Relaxed structures from a DFT study of flake-C10 adsorbed on Mo(110)

They can include metastable forms and reference structures, such as a clean host or a free molecule. Learned potentials proposed many of the starting structures, and made any amorphous part.

A slab (C10Mo100), relaxed in rev-vdW-DF2 with the first 50 atoms held:
110
Lattice="13.6343 0 0 -4.5448 12.8545 0 0 0 22.5" pbc="T T F"
Mo 0 0 6
Mo 2.727 0 6
Mo 5.454 0 6
Mo 8.181 0 6
Mo 10.907 0 6
Mo -0.909 2.571 6
Mo 1.818 2.571 6
Mo 4.545 2.571 6
Mo 7.272 2.571 6
Mo 9.998 2.571 6
Mo -1.818 5.142 6
Mo 0.909 5.142 6
Mo 3.636 5.142 6
Mo 6.363 5.142 6
Mo 9.089 5.142 6
Mo -2.727 7.713 6
Mo 0 7.713 6
Mo 2.727 7.713 6
Mo 5.454 7.713 6
Mo 8.181 7.713 6
Mo -3.636 10.284 6
Mo -0.909 10.284 6
Mo 1.818 10.284 6
Mo 4.545 10.284 6
Mo 7.272 10.284 6
Mo 0.909 1.286 8.226
Mo 3.636 1.286 8.226
Mo 6.363 1.286 8.226
Mo 9.089 1.286 8.226
Mo 11.816 1.286 8.226
Mo 0 3.856 8.226
Mo 2.727 3.856 8.226
Mo 5.454 3.856 8.226
Mo 8.181 3.856 8.226
Mo 10.907 3.856 8.226
Mo -0.909 6.427 8.226
Mo 1.818 6.427 8.226
Mo 4.545 6.427 8.226
Mo 7.272 6.427 8.226
Mo 9.999 6.427 8.226
Mo -1.818 8.998 8.226
Mo 0.909 8.998 8.226
Mo 3.636 8.998 8.226
Mo 6.363 8.998 8.226
Mo 9.089 8.998 8.226
Mo -2.727 11.569 8.226
Mo 0 11.569 8.226
Mo 2.727 11.569 8.226
Mo 5.454 11.569 8.226
Mo 8.181 11.569 8.226
Mo 1.767 2.539 10.387
Mo 7.301 2.545 10.445
Mo 4.596 2.603 10.387
Mo 9.998 2.571 10.445
Mo 12.696 2.597 10.445
Mo 3.659 5.175 10.427
Mo -1.842 12.822 10.427
Mo 5.449 -0.001 10.498
Mo 0.914 5.142 10.498
Mo 9.091 5.146 10.454
Mo 6.386 5.164 10.468
Mo 11.809 5.151 10.458
Mo -2.726 7.724 10.464
Mo 0 7.716 10.465
Mo 2.724 7.708 10.476
Mo 5.464 7.718 10.476
Mo 8.186 7.723 10.468
Mo -0.906 10.289 10.476
Mo 1.818 10.28 10.465
Mo 4.544 10.272 10.464
Mo 7.266 10.273 10.468
Mo 9.988 10.279 10.476
Mo 3.643 12.845 10.458
Mo 9.066 12.833 10.468
Mo 6.361 12.851 10.454
Mo 3.598 1.305 12.473
Mo 2.765 3.836 12.475
Mo 9.09 1.27 12.612
Mo 11.779 1.304 12.586
Mo 8.218 3.838 12.585
Mo 10.907 3.872 12.612
Mo 7.27 6.429 12.591
Mo -0.974 6.474 12.595
Mo 9.983 6.45 12.6
Mo 3.625 8.943 12.601
Mo 0.909 8.998 12.632
Mo 6.342 8.954 12.609
Mo 9.11 9.042 12.609
Mo -1.807 9.054 12.601
Mo 2.792 11.523 12.595
Mo 5.469 11.546 12.6
Mo 8.182 11.568 12.591
Mo 0.772 1.295 12.65
Mo 6.447 1.261 12.729
Mo 5.591 3.846 12.65
Mo -0.084 3.881 12.729
Mo 4.47 6.319 12.716
Mo -2.653 11.677 12.715
Mo 1.739 6.464 12.751
Mo 0.078 11.533 12.751
C 4.753 0.479 14.139
C 1.61 4.665 14.14
C 2.953 5.234 14.142
C -1.135 12.763 14.142
C 2.282 0.839 14.188
C 4.963 1.905 14.167
C 1.4 3.238 14.168
C 4.081 4.304 14.189
C 2.494 2.283 14.438
C 3.869 2.86 14.438

A slab (C10Mo100), relaxed in rev-vdW-DF2 with the first 50 atoms held:
110
Lattice="13.6343 0 0 -4.5448 12.8545 0 0 0 22.5" pbc="T T F"
Mo 0 0 6
Mo 2.727 0 6
Mo 5.454 0 6
Mo 8.181 0 6
Mo 10.907 0 6
Mo -0.909 2.571 6
Mo 1.818 2.571 6
Mo 4.545 2.571 6
Mo 7.272 2.571 6
Mo 9.998 2.571 6
Mo -1.818 5.142 6
Mo 0.909 5.142 6
Mo 3.636 5.142 6
Mo 6.363 5.142 6
Mo 9.089 5.142 6
Mo -2.727 7.713 6
Mo 0 7.713 6
Mo 2.727 7.713 6
Mo 5.454 7.713 6
Mo 8.181 7.713 6
Mo -3.636 10.284 6
Mo -0.909 10.284 6
Mo 1.818 10.284 6
Mo 4.545 10.284 6
Mo 7.272 10.284 6
Mo 0.909 1.286 8.226
Mo 3.636 1.286 8.226
Mo 6.363 1.286 8.226
Mo 9.089 1.286 8.226
Mo 11.816 1.286 8.226
Mo 0 3.856 8.226
Mo 2.727 3.856 8.226
Mo 5.454 3.856 8.226
Mo 8.181 3.856 8.226
Mo 10.907 3.856 8.226
Mo -0.909 6.427 8.226
Mo 1.818 6.427 8.226
Mo 4.545 6.427 8.226
Mo 7.272 6.427 8.226
Mo 9.999 6.427 8.226
Mo -1.818 8.998 8.226
Mo 0.909 8.998 8.226
Mo 3.636 8.998 8.226
Mo 6.363 8.998 8.226
Mo 9.089 8.998 8.226
Mo -2.727 11.569 8.226
Mo 0 11.569 8.226
Mo 2.727 11.569 8.226
Mo 5.454 11.569 8.226
Mo 8.181 11.569 8.226
Mo 3.593 5.082 10.409
Mo 6.335 5.07 10.381
Mo 2.668 7.662 10.381
Mo 5.453 7.712 10.384
Mo 8.239 7.763 10.38
Mo 7.314 10.343 10.408
Mo 4.572 10.355 10.38
Mo 0.012 0.017 10.468
Mo 8.186 0.01 10.502
Mo 10.901 0.047 10.471
Mo 4.551 2.524 10.472
Mo 1.806 2.553 10.468
Mo 7.266 2.561 10.501
Mo 9.964 2.595 10.495
Mo 12.709 2.582 10.482
Mo 0.862 5.132 10.472
Mo 9.069 5.156 10.475
Mo 11.783 5.165 10.495
Mo -2.719 7.721 10.501
Mo -0.008 7.704 10.502
Mo -3.59 10.293 10.472
Mo -0.876 10.26 10.495
Mo 1.838 10.269 10.475
Mo -1.802 12.844 10.482
Mo 0.943 12.831 10.495
Mo 7.234 6.453 12.356
Mo 3.671 8.972 12.358
Mo 4.482 6.338 12.486
Mo 6.423 9.085 12.481
Mo 0.909 1.284 12.603
Mo 3.662 1.277 12.599
Mo 6.38 1.298 12.634
Mo 9.071 1.273 12.634
Mo 11.79 1.292 12.598
Mo 2.71 3.835 12.564
Mo -0.014 3.88 12.599
Mo 10.831 3.911 12.61
Mo -0.903 6.447 12.634
Mo -1.825 8.979 12.635
Mo -2.713 11.544 12.6
Mo 0.076 11.515 12.61
Mo 8.195 11.59 12.564
Mo 5.443 3.907 12.716
Mo 1.871 6.434 12.718
Mo 9.034 8.99 12.719
Mo 5.467 11.516 12.716
Mo 8.108 3.959 12.807
Mo 9.878 6.462 12.805
Mo 1.03 8.963 12.806
Mo 2.8 11.466 12.806
C 5.728 5.829 14.202
C 3.587 7.341 14.202
C 7.323 8.088 14.201
C 5.182 9.6 14.2
C 7.174 5.571 14.292
C 8.048 6.81 14.29
C 2.861 8.618 14.293
C 3.735 9.857 14.292
C 5.018 7.095 14.546
C 5.893 8.335 14.544
